Relaxed surfaces of TlAl3Gd4Ta2O16 (P21/c)

Miller indices refer to the conventional cell with roughly a = 22.2 Å, b = 5.3 Å, c = 5.3 Å, beta = 89.3°. A slab's termination, or an adsorbate's site, needn't be the most stable one. Unless it was free, the lattice is the bulk crystal's, which may come from another functional.

A (102) slab (24 Al, 32 Gd, 128 O, 16 Ta and 8 Tl atoms), relaxed in r2SCAN+rVV10 with the first 78 atoms held:
208
Lattice="5.2626 0 0 0 44.5889 0 0 0 26.8617" pbc="T T F"
O 3.754 19.337 11.405
O 4.14 41.631 11.405
O 3.039 6.657 11.613
O 4.855 28.951 11.613
Al 2.632 4.812 11.706
O 3.718 16.205 11.743
Al 5.262 27.107 11.706
O 4.176 38.499 11.743
O 2.238 2.964 11.825
O 0.393 25.258 11.825
Al 2.631 1.134 12.106
Gd 5.219 2.992 12.126
Gd 2.588 21.57 12.086
Al 0 23.428 12.106
Gd 2.675 25.286 12.126
Gd 0.043 43.864 12.086
O 4.869 21.598 12.387
O 3.025 43.892 12.387
O 1.086 8.357 12.47
Al 0.001 19.749 12.507
O 1.545 30.651 12.47
Al 2.631 42.044 12.507
O 0.408 17.905 12.599
O 2.224 40.199 12.599
O 1.123 5.224 12.808
O 1.508 27.519 12.808
Gd 2.658 17.957 12.946
Gd 5.235 40.251 12.946
O 3.577 8.986 12.989
Ta 5.261 15.621 12.962
O 4.317 31.28 12.989
Ta 2.633 37.916 12.962
O 1.134 0.966 13.276
O 3.755 4.676 13.263
O 4.953 13.897 13.256
O 1.497 23.26 13.276
O 4.139 26.97 13.263
O 2.941 36.192 13.256
Tl 2.631 12.422 13.431
Tl 0 34.717 13.431
O 3.765 1.585 13.586
O 0.309 10.948 13.606
O 1.508 20.169 13.598
O 4.129 23.879 13.586
O 2.322 33.242 13.606
O 1.123 42.464 13.598
Gd 2.604 6.888 13.916
Ta 0.002 9.223 13.9
O 1.686 15.859 13.873
Gd 0.027 29.182 13.916
Ta 2.629 31.518 13.9
O 0.945 38.154 13.873
O 4.14 19.62 14.054
O 3.754 41.915 14.054
O 4.855 6.94 14.263
O 3.039 29.234 14.263
Al 5.262 5.096 14.355
O 4.176 16.488 14.392
Al 2.632 27.39 14.355
O 3.718 38.783 14.392
O 0.393 3.247 14.474
O 2.238 25.541 14.474
Gd 0.043 21.853 14.735
Gd 2.588 44.148 14.735
Al 0 1.417 14.756
Gd 2.675 3.275 14.776
Al 2.631 23.711 14.756
Gd 5.219 25.569 14.776
O 3.025 21.881 15.037
O 4.869 44.176 15.037
O 1.545 8.64 15.119
O 1.086 30.935 15.119
O 2.224 18.188 15.248
Al 2.631 20.032 15.156
O 0.408 40.483 15.248
Al 0.001 42.327 15.156
O 1.508 5.508 15.457
O 1.123 27.802 15.457
O 3.632 8.131 7.687
O 4.262 30.425 7.686
O 0.44 10.154 8.1
O 2.191 32.448 8.099
O 3.628 4.31 8.157
O 4.266 26.604 8.157
Tl 2.663 11.535 8.433
Tl 5.231 33.827 8.433
O 3.616 0.864 8.517
O 4.278 23.158 8.517
Gd 2.812 6.271 8.704
Ta 5.141 8.559 8.674
Gd 5.082 28.565 8.703
Ta 2.753 30.853 8.674
O 5.121 6.347 8.904
O 4.259 19.287 8.893
O 2.773 28.641 8.903
O 3.635 41.582 8.893
O 0.399 2.667 9.122
O 4.209 15.989 9.107
O 2.232 24.961 9.122
O 3.686 38.284 9.107
Al 5.145 4.434 9.168
Al 2.749 26.729 9.168
Gd 2.662 2.667 9.418
Gd 5.117 21.263 9.399
Gd 5.232 24.961 9.418
Gd 2.777 43.557 9.399
Al 5.128 0.924 9.54
Al 2.766 23.219 9.54
O 2.824 21.323 9.659
O 5.07 43.618 9.659
O 1.572 8.053 9.804
O 2.15 17.641 9.792
O 1.059 30.347 9.804
O 0.481 39.936 9.793
O 2.534 13.847 9.911
Al 2.75 19.417 9.902
O 0.097 36.142 9.911
Al 5.144 41.712 9.902
O 1.509 4.889 10.112
O 1.123 27.183 10.112
Ta 2.75 15.647 10.159
Gd 5.222 17.687 10.221
Ta 5.144 37.941 10.159
Gd 2.672 39.982 10.221
O 4.289 8.761 10.345
O 3.605 31.055 10.345
O 1.495 0.709 10.548
O 1.136 23.004 10.548
O 4.168 4.455 10.691
O 3.726 26.75 10.691
Tl 0.236 12.762 10.823
Tl 2.394 35.055 10.823
O 2.237 10.684 10.916
O 1.142 19.862 10.87
O 0.394 32.977 10.916
O 1.49 42.156 10.87
O 4.153 1.289 11.027
O 3.741 23.583 11.027
O 0.956 15.64 11.234
O 1.676 37.934 11.234
Gd 0.076 6.599 11.325
Ta 2.572 8.973 11.289
Gd 2.556 28.893 11.325
Ta 0.06 31.267 11.288
O 4.259 9.138 15.573
Ta 2.703 15.824 15.604
Gd 5.186 18.23 15.586
O 3.636 31.432 15.573
Ta 5.191 38.118 15.604
Gd 2.708 40.524 15.585
O 1.526 1.269 15.816
O 3.07 14.11 15.751
O 1.105 23.563 15.816
O 4.824 36.404 15.751
O 4.112 4.959 15.96
O 3.782 27.254 15.96
O 1.089 20.418 16.148
O 1.542 42.713 16.148
O 4.122 1.842 16.291
O 3.772 24.136 16.291
O 0.988 16.065 16.505
O 1.644 38.359 16.505
Gd 0.029 7.153 16.652
Ta 2.512 9.168 16.742
O 3.74 19.954 16.748
Gd 2.602 29.447 16.652
Ta 0.119 31.462 16.742
O 4.154 42.248 16.748
Tl 3.041 34.638 16.948
Al 2.504 5.415 16.97
Tl 4.853 12.346 16.95
Al 0.128 27.71 16.97
O 3.115 7.16 17.114
O 2.763 10.906 17.078
O 3.697 16.724 17.097
O 4.779 29.455 17.114
O 5.131 33.2 17.078
O 4.197 39.018 17.097
O 2.438 3.513 17.201
O 0.193 25.808 17.202
Al 2.491 1.619 17.313
Al 0.14 23.914 17.313
Gd 2.602 22.152 17.448
Gd 0.029 44.446 17.448
Gd 0.128 3.57 17.478
Gd 2.504 25.864 17.478
O 1.01 8.811 17.744
Al 0.121 20.4 17.68
O 4.867 22.176 17.722
O 1.621 31.105 17.744
Al 2.511 42.694 17.68
O 3.027 44.471 17.722
O 0.173 18.515 17.892
O 2.458 40.81 17.892
O 0.984 5.528 17.964
O 1.648 27.823 17.964
Ta 0.126 16.166 18.193
Gd 2.427 18.533 18.205
Ta 2.505 38.459 18.193
Gd 0.204 40.827 18.205
O 0.979 1.677 18.332
O 1.652 23.971 18.332
O 4.978 14.53 18.664
O 1.634 20.531 18.698
O 2.916 36.823 18.664
O 0.997 42.825 18.698
O 1.564 16.735 19.221
O 1.068 39.029 19.221

A (001) slab (12 Al, 16 Gd, 64 O, 8 Ta and 4 Tl atoms), relaxed in r2SCAN+rVV10 with the first 42 atoms held:
104
Lattice="5.2626 0 0 0 22.1699 0 0 0 25.8212" pbc="T T F"
Gd 2.588 20.222 11.336
Gd 2.604 5.426 11.398
O 0.408 16.522 11.408
O 0.393 1.745 11.518
Ta 5.261 14.211 11.495
Al 0.001 18.364 11.536
Al 5.262 3.595 11.621
O 0.309 9.494 11.576
Tl 2.631 10.979 11.578
O 4.953 12.464 11.581
O 4.869 20.214 11.639
Al 0 22.064 11.578
O 4.855 5.437 11.749
Ta 0.002 7.747 11.662
Gd 2.675 1.736 11.821
Gd 2.658 16.532 11.758
O 1.686 14.338 12.428
O 1.508 18.65 12.671
O 1.497 21.758 12.72
O 1.508 3.872 12.764
O 1.545 7.022 12.803
O 4.176 14.901 13.019
O 4.129 0.165 13.101
O 4.14 18.051 13.058
O 4.139 3.273 13.151
O 4.317 7.585 13.393
Gd 0.043 20.187 14.001
Gd 0.027 5.391 14.063
O 2.224 16.486 14.072
O 2.238 1.71 14.182
O 2.322 9.459 14.24
Tl 0 10.944 14.243
O 2.941 12.429 14.245
Ta 2.633 14.176 14.16
Al 2.631 18.328 14.201
Al 2.631 22.029 14.243
Al 2.632 3.559 14.285
Ta 2.629 7.712 14.326
O 3.025 20.178 14.303
O 3.039 5.401 14.414
Gd 5.235 16.497 14.423
Gd 5.219 1.701 14.485
O 4.172 15.05 7.74
O 4.249 18.339 7.945
O 4.273 0.053 7.986
O 4.257 3.501 8.022
O 4.224 7.343 7.979
O 2.599 12.769 8.419
O 2.2 9.339 8.639
Tl 0.515 11.4 8.64
Gd 5.118 20.243 8.634
Gd 5.083 5.396 8.734
O 2.139 16.621 8.656
O 2.228 1.766 8.799
Ta 2.735 14.531 8.759
O 2.818 20.268 8.913
Al 2.744 3.513 9.05
O 2.785 5.432 9.011
Ta 2.729 7.692 9.016
Gd 5.21 16.58 9.021
Al 2.737 18.345 8.955
Al 2.763 22.161 9.01
Gd 5.23 1.737 9.095
O 0.918 14.458 9.786
O 1.111 3.861 10.028
O 1.118 18.695 9.952
O 1.132 21.833 9.988
O 1.033 7.036 10.078
O 3.651 14.894 10.408
O 3.739 0.178 10.531
O 3.712 18.121 10.485
O 3.722 3.355 10.569
O 3.549 7.667 10.728
O 0.918 14.256 15.093
O 1.08 3.802 15.336
O 1.091 18.568 15.252
O 1.108 21.745 15.291
O 1.02 7.029 15.413
O 3.665 14.887 15.743
O 3.764 0.09 15.834
O 3.742 18.062 15.793
O 3.75 3.228 15.87
O 3.549 7.465 16.036
Gd 2.599 20.186 16.726
Gd 2.579 5.343 16.801
Ta 0.098 14.231 16.805
O 0.153 16.491 16.81
Al 0.113 18.41 16.772
Al 0.132 21.932 16.811
O 0.187 1.655 16.909
Al 0.106 3.579 16.866
O 4.859 20.157 17.022
Ta 0.103 7.392 17.062
Gd 2.452 16.527 17.087
Gd 2.487 1.68 17.187
O 4.771 5.302 17.165
Tl 3.146 10.523 17.181
O 4.832 12.584 17.182
O 5.23 9.154 17.402
O 1.592 14.58 17.842
O 1.625 18.422 17.799
O 1.641 21.87 17.835
O 1.618 3.584 17.876
O 1.541 6.873 18.081

A (10-2) slab (24 Al, 32 Gd, 128 O, 16 Ta and 8 Tl atoms), relaxed in r2SCAN+rVV10 with the first 86 atoms held:
208
Lattice="5.2626 0 0 0 44.729 0 0 0 27.4326" pbc="T T F"
O 0.408 16.177 11.566
O 2.224 38.542 11.566
O 4.139 2.815 11.718
O 3.755 25.179 11.718
O 1.545 6.579 11.819
O 1.086 28.944 11.819
Gd 2.658 16.145 11.915
Al 0.001 17.991 11.913
Gd 2.588 19.859 11.936
Gd 5.235 38.51 11.915
Al 2.631 40.355 11.913
Gd 0.043 42.224 11.936
O 4.869 19.815 12.235
O 3.025 42.179 12.235
O 1.686 13.888 12.319
O 0.945 36.252 12.319
Al 0 21.66 12.396
Al 2.631 44.024 12.396
O 4.317 7.067 12.473
O 3.577 29.432 12.473
O 2.238 1.14 12.556
O 0.393 23.504 12.556
Gd 5.219 1.096 12.856
Al 2.632 2.964 12.878
Gd 0.027 4.809 12.876
Gd 2.675 23.46 12.856
Al 5.262 25.329 12.878
Gd 2.604 27.174 12.876
O 4.176 14.376 12.972
O 3.718 36.74 12.972
O 1.508 18.14 13.073
O 1.123 40.505 13.073
O 3.039 4.778 13.226
O 4.855 27.142 13.226
Ta 2.629 7.082 13.414
O 4.14 17.499 13.386
Ta 0.002 29.447 13.414
O 3.754 39.863 13.386
O 2.322 8.827 13.537
O 1.497 21.22 13.492
O 0.309 31.192 13.537
O 1.134 43.584 13.492
Tl 0 10.301 13.716
Tl 2.631 32.666 13.716
O 2.941 11.775 13.896
O 4.129 21.747 13.94
O 4.953 34.14 13.896
O 3.765 44.112 13.94
O 1.123 3.103 14.046
Ta 2.633 13.52 14.019
O 1.508 25.468 14.046
Ta 5.261 35.885 14.019
O 2.224 15.825 14.207
O 0.408 38.189 14.207
O 3.755 2.462 14.359
O 4.139 24.827 14.359
O 1.086 6.227 14.46
O 1.545 28.591 14.46
Gd 5.235 15.793 14.557
Al 2.631 17.638 14.554
Gd 0.043 19.507 14.577
Gd 2.658 38.157 14.557
Al 0.001 40.003 14.554
Gd 2.588 41.871 14.577
O 3.025 19.463 14.877
O 4.869 41.827 14.877
O 0.945 13.535 14.96
Al 2.631 21.307 15.037
O 1.686 35.9 14.96
Al 0 43.672 15.037
O 3.577 6.715 15.114
O 4.317 29.079 15.114
O 0.393 0.787 15.197
O 2.238 23.152 15.197
Gd 2.675 0.743 15.497
Al 5.262 2.612 15.52
Gd 2.604 4.457 15.517
Gd 5.219 23.108 15.497
Al 2.632 24.976 15.52
Gd 0.027 26.822 15.517
O 3.718 14.023 15.613
O 4.176 36.388 15.613
O 1.123 17.788 15.715
O 1.508 40.152 15.715
O 4.855 4.425 15.867
O 3.039 26.79 15.867
Tl 5.144 13.272 6.397
O 2.136 13.712 7.234
O 4.379 15.228 7.712
O 3.783 37.545 7.687
O 4.307 18.453 8.339
O 3.639 40.775 8.347
Ta 2.694 14.865 8.499
O 4.89 35.032 8.526
O 2.161 16.762 8.578
Ta 5.1 36.792 8.718
O 4.291 22.263 8.845
O 3.616 44.613 8.844
O 0.489 38.994 8.895
Gd 2.684 38.89 9.147
O 3.608 3.327 9.263
Gd 5.252 16.605 9.253
Al 2.78 18.375 9.308
Gd 5.157 20.271 9.256
O 4.289 25.681 9.26
Gd 2.773 42.559 9.272
Al 5.158 40.642 9.359
O 2.809 20.229 9.495
O 5.082 42.567 9.533
O 1.681 36.672 9.618
O 1.125 14.462 9.707
O 4.266 29.46 9.726
O 0.406 1.492 9.804
O 3.557 7.116 9.769
Al 2.773 22.091 9.849
O 2.229 23.858 9.816
Al 5.129 44.426 9.846
Gd 2.659 1.406 10.139
Gd 5.239 23.835 10.146
O 3.736 14.811 10.237
Tl 4.909 33.223 10.221
Al 5.136 3.18 10.262
Gd 2.755 5.055 10.27
Al 2.756 25.572 10.272
Gd 5.098 27.474 10.263
O 5.155 5.127 10.421
O 1.157 18.492 10.365
O 4.187 37.145 10.362
O 1.517 40.899 10.406
O 0.453 8.922 10.479
O 2.768 27.443 10.48
O 2.336 31.409 10.619
Ta 5.118 7.264 10.754
O 3.721 17.883 10.802
O 1.144 21.62 10.801
Ta 2.752 29.718 10.783
O 1.496 44.006 10.792
O 4.181 40.261 10.853
O 4.995 12.201 11.088
Tl 2.404 10.428 11.163
O 1.483 3.417 11.338
Ta 0.038 13.927 11.279
O 1.129 25.759 11.344
O 2.972 34.534 11.287
Ta 2.577 36.272 11.29
O 3.737 22.054 11.385
O 4.156 44.438 11.384
O 1.106 20.912 16.048
O 1.524 43.257 16.049
Ta 5.208 6.695 16.142
O 0.341 8.433 16.146
O 3.76 17.207 16.089
O 4.115 39.55 16.094
Ta 2.67 29.04 16.154
O 2.363 30.766 16.344
Tl 5.036 32.539 16.27
O 1.55 2.706 16.58
Ta 0.121 13.249 16.65
O 3.775 21.347 16.632
O 1.089 25.084 16.63
O 4.127 43.689 16.641
Ta 2.487 35.703 16.678
O 4.968 11.557 16.814
O 4.148 2.068 17.026
O 0.137 15.524 16.953
O 3.084 34.045 16.954
O 2.524 37.84 17.011
O 1.555 5.822 17.07
O 3.789 24.475 17.068
Tl 2.278 9.744 17.212
Gd 2.467 15.493 17.17
Al 0.125 17.395 17.161
O 1.104 28.156 17.196
Gd 0.124 37.912 17.162
Al 2.504 39.787 17.171
Gd 2.607 19.132 17.286
Gd 0.028 41.561 17.294
O 4.86 19.109 17.616
Al 0.142 20.875 17.584
O 3.038 41.475 17.629
Al 2.498 43.27 17.586
O 1.634 13.507 17.707
O 3.756 28.505 17.725
O 0.926 35.851 17.664
O 4.312 6.295 17.815
O 2.451 0.4 17.899
O 0.177 22.738 17.937
Al 2.526 2.325 18.073
Al 0.148 24.592 18.125
Gd 0.141 0.408 18.16
O 1.657 17.285 18.172
Gd 2.526 22.696 18.176
Gd 2.621 26.362 18.18
O 0.977 39.639 18.169
Gd 0.053 4.077 18.286
O 3.121 3.973 18.538
O 1.66 20.704 18.587
O 0.984 43.083 18.589
Ta 2.469 6.175 18.715
O 2.259 7.935 18.906
O 4.793 26.204 18.854
Ta 0.062 28.102 18.934
O 1.007 2.192 19.086
O 1.676 24.514 19.094
O 1.151 5.422 19.746
O 1.748 27.739 19.721
O 4.767 29.255 20.198
Tl 2.512 29.695 21.036
